Relaxed point defects in Fe6Ga2Al (C2/m)

Each is one defect in a periodic cell, named by the atoms that it adds and removes. Nearby atoms may have rearranged, and its site needn't be the most stable one. Unless it was free, the lattice is the bulk crystal's, which may come from another functional.

One interstitial H atom (Al4Fe24Ga8H, net moment 60.2 μB), relaxed in r2SCAN with the lattice free:
37
Lattice="-0.4952 0 -7.646 -8.0442 0 15.2743 12.3138 6.5597 -19.0884" pbc="T T T"
Al 10.816 6.548 -24.832
Fe 11.059 6.557 -22.247
Fe 11.067 6.557 -19.771
Ga 7.788 4.459 -19.1
Fe 9.045 6.55 -18.429
Al 6.794 6.551 -17.195
Fe 9.059 6.558 -15.956
Ga 5.8 4.459 -15.289
Fe 7.037 6.555 -14.611
Fe 5.986 4.35 -12.736
Fe 7.045 6.555 -12.133
Ga 3.785 4.477 -11.448
Fe 5.023 6.558 -10.787
Fe 3.818 2.21 -10.208
Fe 6.084 4.348 -10.192
Fe 1.725 2.21 -8.907
Fe 3.988 4.344 -8.906
Fe 5.037 6.55 -8.315
Ga 1.758 4.477 -7.667
Fe 1.773 2.178 -6.388
Fe 4.101 4.373 -6.383
H 3.019 3.182 -5.735
Fe -0.297 2.201 -5.098
Fe 1.937 4.373 -5.086
Ga 1.993 2.066 -3.792
Fe -0.209 2.206 -2.556
Fe 2.05 4.344 -2.563
Fe -2.293 2.206 -1.285
Fe -0.046 4.348 -1.277
Ga 0 2.09 -0.011
Fe -2.204 2.201 1.257
Fe 0.052 4.35 1.266
Fe -4.274 2.178 2.547
Ga -2.006 2.09 3.816
Al -7.53 0.007 5.717
Al -3.016 0.007 5.716
Ga -3.999 2.066 7.597

One interstitial O atom (Al8Fe48Ga16O, net moment 121.1 μB), relaxed in r2SCAN with the lattice free:
73
Lattice="9.3842 0.7808 0.3015 1.035 -6.0065 -7.1716 3.1738 0.9704 -14.9229" pbc="T T T"
Al 12.228 -4.403 -20.178
Fe 4.344 -2.999 -19.459
Fe 9.002 -2.583 -19.333
Fe 10.229 -4.666 -18.847
Fe 5.989 -4.995 -18.744
Ga 6.818 -2.805 -18.108
Ga 11.437 -2.552 -18.032
Fe 4.491 -3.052 -16.995
Fe 9.175 -2.668 -16.854
Fe 5.661 -0.942 -16.169
Fe 10.327 -0.551 -16.07
Fe 7.058 -2.942 -15.6
Fe 11.729 -2.557 -15.502
Fe 3.607 -5.388 -15.306
Fe 8.33 -5.009 -15.117
Ga 3.326 -1.083 -15.066
Ga 8.044 -0.717 -14.904
Ga 4.809 -3.277 -14.475
Ga 9.497 -2.897 -14.32
Fe 9.103 1.424 -14.164
Fe 4.576 1.027 -14.14
Fe 5.846 -1.061 -13.704
Fe 10.459 -0.673 -13.613
Fe 2.514 -3.38 -13.324
Fe 7.205 -3.037 -13.147
Al 6.945 1.185 -12.977
Al 3.98 -5.493 -12.74
Fe 3.711 -1.259 -12.471
O 3.332 0.805 -12.483
Fe 8.37 -0.908 -12.351
Fe 5.042 -3.277 -11.954
Fe 9.779 -2.898 -11.794
Fe 6.35 -5.33 -11.449
Fe 11.066 -4.949 -11.305
Ga 6.133 -1.138 -11.162
Ga 10.725 -0.636 -11.066
Ga 2.824 -3.605 -10.767
Ga 7.56 -3.258 -10.616
Fe 2.631 0.697 -10.519
Fe 7.167 1.077 -10.377
Fe 3.866 -1.391 -10.004
Fe 8.532 -0.992 -9.866
Fe 5.228 -3.364 -9.49
Fe 9.93 -2.982 -9.328
Al 4.916 0.839 -9.124
Al 9.604 1.24 -9.128
Al 6.715 -5.433 -8.924
Fe 6.4 -1.241 -8.629
Fe 11.091 -0.835 -8.511
Fe 3.103 -3.613 -8.237
Fe 7.789 -3.223 -8.103
Fe 4.41 -5.671 -7.747
Fe 9.065 -5.294 -7.679
Ga 4.091 -1.348 -7.481
Ga 8.79 -0.994 -7.343
Ga 5.55 -3.523 -6.949
Ga 10.239 -3.187 -6.795
Fe 5.283 0.757 -6.645
Fe 9.963 1.127 -6.538
Fe 1.868 -1.714 -6.338
Fe 6.536 -1.299 -6.19
Fe 3.288 -3.685 -5.764
Fe 7.924 -3.242 -5.651
Al 7.658 0.883 -5.403
Fe 4.432 -1.557 -4.948
Fe 9.148 -1.212 -4.807
Ga 2.135 -1.699 -3.803
Ga 6.836 -1.316 -3.679
Fe 3.302 0.413 -2.987
Fe 8.025 0.783 -2.872
Fe 4.616 -1.619 -2.487
Fe 9.292 -1.271 -2.356
Al 0.999 0.163 -1.834

One interstitial C atom (Al8CFe48Ga16, net moment 119.5 μB), relaxed in r2SCAN with the lattice free:
73
Lattice="9.415 0.7669 0.3378 1.0145 -5.9833 -7.1564 3.1283 0.9644 -14.884" pbc="T T T"
Al 12.23 -4.4 -20.083
Fe 4.292 -3.118 -19.418
Fe 8.956 -2.583 -19.266
Fe 10.188 -4.653 -18.779
Fe 6.039 -5.011 -18.649
Ga 6.777 -2.811 -18.045
Ga 11.415 -2.55 -17.966
Fe 4.444 -3.056 -16.965
Fe 9.15 -2.664 -16.788
Al 5.911 -5.146 -16.238
Fe 5.606 -0.956 -16.124
Fe 10.291 -0.557 -15.998
Fe 7.031 -2.932 -15.541
Fe 11.715 -2.55 -15.432
Fe 3.555 -5.366 -15.291
Fe 8.307 -4.992 -15.049
Ga 3.273 -1.07 -15.01
Ga 7.999 -0.711 -14.842
Ga 4.77 -3.262 -14.445
Ga 9.476 -2.894 -14.254
Fe 9.101 1.411 -14.094
Fe 4.485 1.017 -14.03
Fe 5.789 -1.039 -13.654
Fe 10.428 -0.678 -13.555
Fe 2.483 -3.346 -13.288
Fe 7.164 -3.019 -13.098
Al 6.928 1.179 -12.946
Al 3.941 -5.472 -12.709
Fe 3.664 -1.135 -12.434
C 3.464 0.864 -12.355
Fe 8.359 -0.919 -12.291
Fe 4.992 -3.254 -11.93
Fe 9.779 -2.896 -11.73
Fe 6.315 -5.319 -11.409
Ga 6.12 -1.159 -11.117
Ga 10.737 -0.633 -11.015
Ga 2.788 -3.595 -10.735
Ga 7.551 -3.259 -10.572
Fe 2.633 0.706 -10.578
Fe 7.194 1.06 -10.307
Fe 3.833 -1.366 -9.993
Fe 8.544 -1.003 -9.811
Fe 5.194 -3.345 -9.47
Fe 9.928 -2.992 -9.269
Al 9.624 1.228 -9.077
Al 6.688 -5.409 -8.882
Fe 6.393 -1.244 -8.592
Fe 11.093 -0.845 -8.463
Fe 3.076 -3.603 -8.209
Fe 7.779 -3.211 -8.063
Fe 4.359 -5.66 -7.724
Fe 9.05 -5.275 -7.641
Ga 4.07 -1.347 -7.467
Ga 8.791 -0.993 -7.289
Ga 5.532 -3.529 -6.926
Ga 10.243 -3.183 -6.733
Fe 5.272 0.75 -6.614
Fe 9.979 1.122 -6.484
Fe 1.842 -1.711 -6.33
Fe 6.521 -1.301 -6.161
Fe 3.268 -3.683 -5.736
Fe 7.906 -3.241 -5.624
Al 7.661 0.873 -5.36
Fe 4.41 -1.568 -4.927
Fe 9.157 -1.248 -4.761
Fe 10.048 1.025 -4.082
Ga 2.103 -1.743 -3.804
Ga 6.836 -1.322 -3.65
Fe 3.283 0.392 -2.973
Fe 8.035 0.764 -2.836
Fe 4.613 -1.619 -2.468
Fe 9.301 -1.284 -2.31
Al 0.985 0.152 -1.813

One interstitial F atom (Al8FFe48Ga16, net moment 121.5 μB), relaxed in r2SCAN with the lattice free:
73
Lattice="9.3502 0.7827 0.2676 1.0602 -6.0539 -7.1878 3.2171 0.9712 -14.9556" pbc="T T T"
Al 12.238 -4.375 -20.251
Fe 4.361 -2.872 -19.512
Fe 9.058 -2.627 -19.393
Fe 6.012 -4.897 -18.775
Ga 6.864 -2.754 -18.171
Ga 11.491 -2.606 -18.096
Fe 4.533 -3.098 -17.046
Fe 9.22 -2.685 -16.914
Fe 5.707 -0.951 -16.229
Fe 10.358 -0.554 -16.121
Fe 7.079 -2.985 -15.671
Fe 11.733 -2.586 -15.573
Fe 3.648 -5.441 -15.292
Fe 8.353 -5.06 -15.174
Ga 3.386 -1.098 -15.107
Ga 8.073 -0.745 -14.95
Ga 4.835 -3.315 -14.496
Ga 9.512 -2.935 -14.382
Fe 4.666 1.049 -14.285
Fe 9.114 1.422 -14.212
Fe 5.868 -1.086 -13.764
Fe 10.485 -0.685 -13.658
Fe 7.243 -3.061 -13.204
Fe 11.862 -2.701 -13.113
Al 6.954 1.172 -13.022
Al 8.696 -5.144 -12.627
F 3.347 0.535 -12.568
Fe 3.731 -1.533 -12.535
Fe 8.374 -0.915 -12.394
Fe 5.142 -3.373 -11.962
Fe 9.765 -2.914 -11.848
Fe 9.212 1.33 -11.712
Fe 11.06 -4.96 -11.371
Ga 6.099 -1.114 -11.225
Ga 10.728 -0.646 -11.101
Ga 2.871 -3.63 -10.819
Ga 7.561 -3.269 -10.661
Fe 2.604 0.7 -10.437
Fe 7.171 1.094 -10.423
Fe 4.388 -5.609 -10.192
Fe 3.88 -1.413 -10.032
Fe 8.525 -0.999 -9.917
Fe 5.264 -3.39 -9.502
Fe 9.931 -2.998 -9.377
Al 9.575 1.239 -9.155
Al 2.07 -5.876 -9.07
Al 4.917 0.815 -9.148
Al 6.751 -5.468 -8.957
Fe 1.736 -1.63 -8.822
Fe 6.411 -1.253 -8.673
Fe 3.125 -3.641 -8.275
Fe 7.799 -3.254 -8.138
Fe 4.468 -5.711 -7.79
Fe 9.084 -5.345 -7.717
Ga 4.111 -1.37 -7.506
Ga 8.789 -1.023 -7.396
Ga 5.563 -3.546 -6.963
Ga 10.251 -3.238 -6.836
Fe 5.282 0.756 -6.671
Fe 9.925 1.1 -6.585
Fe 1.892 -1.736 -6.357
Fe 6.548 -1.305 -6.218
Fe 3.279 -3.733 -5.794
Fe 7.94 -3.233 -5.675
Al 2.963 0.494 -5.568
Fe 4.447 -1.59 -4.97
Fe 9.121 -1.147 -4.85
Fe 5.345 0.646 -4.293
Ga 2.152 -1.633 -3.814
Ga 6.84 -1.35 -3.699
Fe 8.004 0.792 -2.903
Fe 4.623 -1.605 -2.5
Fe 9.277 -1.279 -2.391

One interstitial He atom (Al8Fe48Ga16He, net moment 121.7 μB), relaxed in r2SCAN with the lattice free:
73
Lattice="9.0584 0.0022 0.0467 1.742 -6.5711 -7.6467 3.4872 0.001 -15.2935" pbc="T T T"
Fe 11.017 -6.559 -22.25
Al 8.745 -6.558 -21.035
Al 13.289 -6.556 -20.995
Fe 11.018 -6.559 -19.781
Ga 7.748 -4.476 -19.111
Ga 12.273 -4.514 -19.07
Fe 4.494 -6.566 -18.449
Fe 5.524 -4.354 -17.855
Fe 10.052 -4.376 -17.812
Fe 7.76 -2.213 -17.825
Fe 12.335 -2.223 -17.805
Al 6.757 -6.561 -17.199
Fe 5.679 -2.205 -16.552
Fe 12.484 -4.36 -16.519
Fe 7.955 -4.345 -16.549
Fe 10.231 -2.218 -16.506
Fe 4.483 -6.56 -15.981
Ga 5.733 -4.476 -15.305
Ga 10.272 -4.454 -15.258
Ga 8.005 -2.053 -15.3
Ga 12.535 -2.091 -15.251
Fe 7.012 -6.562 -14.609
Fe 4.732 0.001 -14.634
Fe 3.534 -4.359 -14.04
Fe 8.002 -4.248 -14.047
Fe 5.791 -2.207 -14.035
Fe 10.323 -2.174 -13.998
Al 4.745 -6.567 -13.392
Al 9.275 -6.211 -13.369
Fe 3.702 -2.208 -12.75
Fe 5.954 -4.359 -12.745
Fe 10.545 -4.247 -12.69
Fe 8.229 -2.175 -12.74
Fe 11.536 -6.561 -12.127
Fe 4.76 0.001 -12.149
Ga 3.756 -4.476 -11.48
Ga 8.275 -4.455 -11.479
Ga 6.017 -2.093 -11.488
Ga 10.547 -2.052 -11.437
Fe 5.007 -6.56 -10.802
Fe 7.263 -0.003 -10.784
Fe 6.063 -4.362 -10.219
Fe 10.592 -4.344 -10.187
Fe 3.814 -2.205 -10.233
Fe 8.322 -2.219 -10.232
Al 2.732 -6.562 -9.584
Al 9.541 -0.01 -9.544
Fe 3.964 -4.355 -8.929
Fe 8.494 -4.376 -8.924
Fe 6.217 -2.225 -8.935
Fe 10.792 -2.212 -8.913
Fe 4.995 -6.566 -8.335
Fe 7.297 -0.012 -8.288
Ga 6.273 -4.518 -7.669
Ga 3.962 -2.072 -7.69
Ga 8.593 -2.128 -7.735
Ga 10.798 -4.475 -7.626
Fe 9.762 -0.012 -6.946
Fe 6.139 -2.316 -6.482
Fe 4.043 -4.356 -6.391
Fe 8.576 -4.365 -6.369
Fe 1.807 -2.216 -6.394
He 7.529 -1.522 -5.719
Fe 1.959 -4.357 -5.1
Fe 6.483 -4.365 -5.075
Fe 4.203 -2.215 -5.098
Fe 8.93 -2.313 -4.967
Fe 5.302 -0.013 -4.498
Ga 2.046 -2.073 -3.802
Ga 6.471 -2.129 -3.707
Fe 7.766 -0.012 -3.156
Al 5.522 -0.011 -1.899
Fe 7.801 -0.002 -0.659

One interstitial N atom (Al8Fe48Ga16N, net moment 120.1 μB), relaxed in r2SCAN with the lattice free:
73
Lattice="9.4042 0.7758 0.3268 1.0187 -5.9834 -7.1576 3.1391 0.9701 -14.8945" pbc="T T T"
Al 12.234 -4.387 -20.103
Fe 4.31 -3.082 -19.426
Fe 8.967 -2.57 -19.283
Fe 10.199 -4.644 -18.797
Fe 5.986 -4.993 -18.692
Ga 6.79 -2.807 -18.059
Ga 11.41 -2.534 -17.982
Fe 4.456 -3.044 -16.97
Fe 9.15 -2.656 -16.804
Fe 5.621 -0.945 -16.134
Fe 10.297 -0.548 -16.018
Fe 7.035 -2.926 -15.554
Fe 11.716 -2.542 -15.449
Fe 3.571 -5.365 -15.298
Fe 8.31 -4.985 -15.07
Ga 3.284 -1.07 -15.029
Ga 8.012 -0.704 -14.86
Ga 4.779 -3.261 -14.453
Ga 9.48 -2.881 -14.27
Fe 4.511 1.024 -14.054
Fe 9.1 1.422 -14.11
Fe 5.807 -1.042 -13.666
Fe 10.435 -0.661 -13.569
Fe 2.496 -3.341 -13.291
Fe 7.173 -3.019 -13.109
Al 6.929 1.184 -12.944
Al 3.95 -5.465 -12.715
Fe 3.68 -1.15 -12.438
N 3.391 0.851 -12.405
Fe 8.359 -0.91 -12.309
Fe 4.996 -3.242 -11.936
Fe 9.776 -2.89 -11.748
Fe 6.319 -5.306 -11.417
Ga 6.122 -1.136 -11.127
Ga 10.724 -0.632 -11.029
Ga 2.796 -3.595 -10.737
Ga 7.549 -3.248 -10.582
Fe 2.635 0.705 -10.562
Fe 7.171 1.069 -10.336
Fe 3.842 -1.371 -9.992
Fe 8.533 -0.99 -9.826
Fe 5.201 -3.346 -9.475
Fe 9.924 -2.978 -9.286
Al 4.907 0.842 -9.102
Al 9.614 1.239 -9.098
Al 6.692 -5.408 -8.888
Fe 6.391 -1.241 -8.6
Fe 11.088 -0.833 -8.476
Fe 3.083 -3.601 -8.211
Fe 7.78 -3.207 -8.073
Fe 4.368 -5.656 -7.722
Fe 9.053 -5.271 -7.643
Ga 4.075 -1.342 -7.469
Ga 8.788 -0.985 -7.305
Ga 5.537 -3.521 -6.931
Ga 10.236 -3.171 -6.754
Fe 5.275 0.755 -6.624
Fe 9.975 1.132 -6.502
Fe 1.851 -1.707 -6.33
Fe 6.524 -1.295 -6.169
Fe 3.276 -3.676 -5.74
Fe 7.913 -3.237 -5.629
Al 7.661 0.877 -5.372
Fe 4.418 -1.556 -4.931
Fe 9.158 -1.238 -4.773
Fe 10.041 1.039 -4.097
Ga 2.113 -1.731 -3.802
Ga 6.834 -1.309 -3.659
Fe 3.286 0.396 -2.976
Fe 8.03 0.776 -2.844
Fe 4.614 -1.617 -2.472
Fe 9.297 -1.273 -2.324
Al 0.988 0.156 -1.814

One interstitial S atom (Al8Fe48Ga16S, net moment 120.2 μB), relaxed in r2SCAN with the lattice free:
73
Lattice="-9.4165 0.7734 -0.3326 1.01 6.0972 -7.1993 3.1485 -0.9022 -14.9034" pbc="T T T"
Fe 0.783 5.482 -21.498
Al -1.565 5.711 -20.464
Fe -5.229 4.008 -19.851
Fe -0.466 3.483 -19.612
Fe 0.81 5.537 -19.135
Ga -2.678 3.899 -18.49
Ga 1.987 3.401 -18.288
Fe -5.925 6.153 -18.071
Fe -5.005 3.925 -17.358
Fe -0.324 3.545 -17.173
Al -3.522 5.99 -16.771
Al 1.199 5.637 -16.605
Fe -3.847 1.771 -16.524
Fe 0.921 1.529 -16.319
Fe -2.453 3.754 -15.942
Fe 2.329 3.432 -15.777
Fe -5.854 6.272 -15.699
Fe -1.078 5.757 -15.455
Ga -6.127 1.943 -15.354
Ga -1.429 1.498 -15.19
Ga -4.66 4.131 -14.777
Ga 0.058 3.68 -14.635
Fe -4.947 -0.202 -14.542
Fe -3.102 6.103 -14.231
Fe 1.543 5.715 -14.067
Fe -3.653 1.861 -14.027
Fe 1.044 1.483 -13.878
Fe -2.274 3.872 -13.455
Fe 2.454 3.472 -13.337
Al -5.464 6.328 -13.249
Al 2.138 -0.694 -13.073
Al -0.745 5.961 -12.892
Fe -5.783 2.166 -12.817
Fe -1.092 1.706 -12.645
Fe -4.379 4.147 -12.161
Fe -4.901 -0.1 -12.144
Fe 0.314 3.714 -12.126
Ga -3.391 1.856 -11.456
Ga 1.299 1.42 -11.37
Ga -6.728 4.38 -11.153
Ga -1.854 4.046 -10.937
Fe -2.189 -0.269 -10.664
Fe -5.725 2.081 -10.383
Fe -0.388 6.057 -10.338
Fe -0.886 1.774 -10.178
S -4.181 5.692 -10.092
Fe -4.163 3.667 -9.614
Fe 0.466 3.796 -9.642
Al -7.532 6.651 -9.342
Fe -2.94 1.856 -8.872
Fe 1.617 1.668 -8.824
Fe -6.345 4.382 -8.603
Fe -1.634 4.022 -8.38
Fe -5.099 6.516 -8.186
Fe -0.305 6.128 -7.877
Ga -5.334 2.123 -7.844
Ga -0.638 1.739 -7.644
Ga -3.875 4.383 -7.174
Ga 0.825 3.971 -7.114
Fe -7.617 2.479 -6.69
Fe -2.863 2.093 -6.453
Fe -6.235 4.543 -6.146
Fe -1.47 4.154 -5.928
Fe -5.053 2.413 -5.303
Fe -0.35 2.036 -5.137
Fe -4.113 0.208 -4.696
Fe 0.625 -0.239 -4.448
Ga -7.41 2.864 -4.228
Ga -2.601 2.125 -3.939
Fe -6.67 0.761 -3.686
Fe -4.875 2.511 -2.838
Fe -0.147 2.041 -2.656
Al -3.421 0.384 -1.829

One interstitial B atom (Al8BFe48Ga16, net moment 119.6 μB), relaxed in r2SCAN with the lattice free:
73
Lattice="9.4232 0.768 0.3366 1.0203 -5.9951 -7.1622 3.1281 0.955 -14.8944" pbc="T T T"
Fe 4.307 -3.032 -19.419
Fe 8.985 -2.61 -19.251
Fe 10.275 -4.676 -18.765
Ga 6.754 -2.978 -18.113
Ga 11.451 -2.557 -17.957
Fe 4.424 -3.087 -16.985
Fe 9.143 -2.71 -16.78
Fe 5.626 -0.982 -16.109
Fe 10.309 -0.562 -15.976
Fe 6.989 -2.968 -15.579
Fe 11.69 -2.549 -15.432
Fe 3.601 -5.39 -15.294
Fe 8.219 -5.029 -15.024
Ga 3.263 -1.057 -15.008
Ga 8.03 -0.735 -14.839
Ga 4.695 -3.139 -14.459
Ga 9.493 -2.935 -14.221
Fe 4.5 1.008 -14.172
Fe 9.176 1.401 -14.002
Fe 5.82 -1.05 -13.651
Fe 10.462 -0.663 -13.514
B 7.306 -5.186 -13.252
Fe 7.162 -3.14 -13.138
Fe 11.883 -2.643 -12.953
Al 6.881 1.161 -12.872
Al 11.569 1.553 -12.727
Fe 3.658 -1.308 -12.479
Fe 8.355 -0.961 -12.282
Fe 5.042 -3.29 -11.923
Fe 4.537 0.912 -11.813
Fe 9.818 -2.87 -11.68
Fe 6.34 -5.342 -11.512
Fe 11.146 -4.966 -11.137
Ga 6.055 -1.064 -11.134
Ga 10.767 -0.655 -10.987
Ga 2.827 -3.605 -10.735
Ga 7.551 -3.259 -10.577
Fe 2.505 0.678 -10.541
Fe 7.274 1.049 -10.302
Fe 3.787 -1.378 -10.03
Fe 8.524 -1.006 -9.806
Fe 5.218 -3.359 -9.448
Al 4.92 0.832 -9.36
Fe 9.951 -2.997 -9.242
Al 9.6 1.209 -9.014
Al 6.711 -5.436 -8.867
Fe 6.38 -1.253 -8.604
Fe 11.086 -0.892 -8.451
Fe 3.082 -3.673 -8.224
Fe 7.812 -3.227 -8.046
Fe 4.412 -5.682 -7.712
Fe 9.079 -5.278 -7.512
Ga 4.046 -1.526 -7.529
Ga 8.814 -0.991 -7.269
Fe 4.699 0.703 -6.975
Ga 5.599 -3.546 -6.884
Ga 10.281 -3.183 -6.704
Fe 10.052 1.106 -6.462
Fe 1.867 -1.726 -6.31
Fe 6.55 -1.219 -6.148
Fe 3.287 -3.706 -5.762
Fe 7.966 -3.279 -5.59
Al 2.87 0.489 -5.452
Al 8.026 0.847 -5.137
Fe 4.436 -1.586 -4.952
Fe 9.22 -1.283 -4.723
Ga 2.164 -1.752 -3.761
Ga 6.864 -1.32 -3.623
Fe 3.323 0.384 -2.948
Fe 8.061 0.765 -2.694
Fe 4.618 -1.673 -2.475
Fe 9.335 -1.3 -2.287
Al 0.998 0.13 -1.799
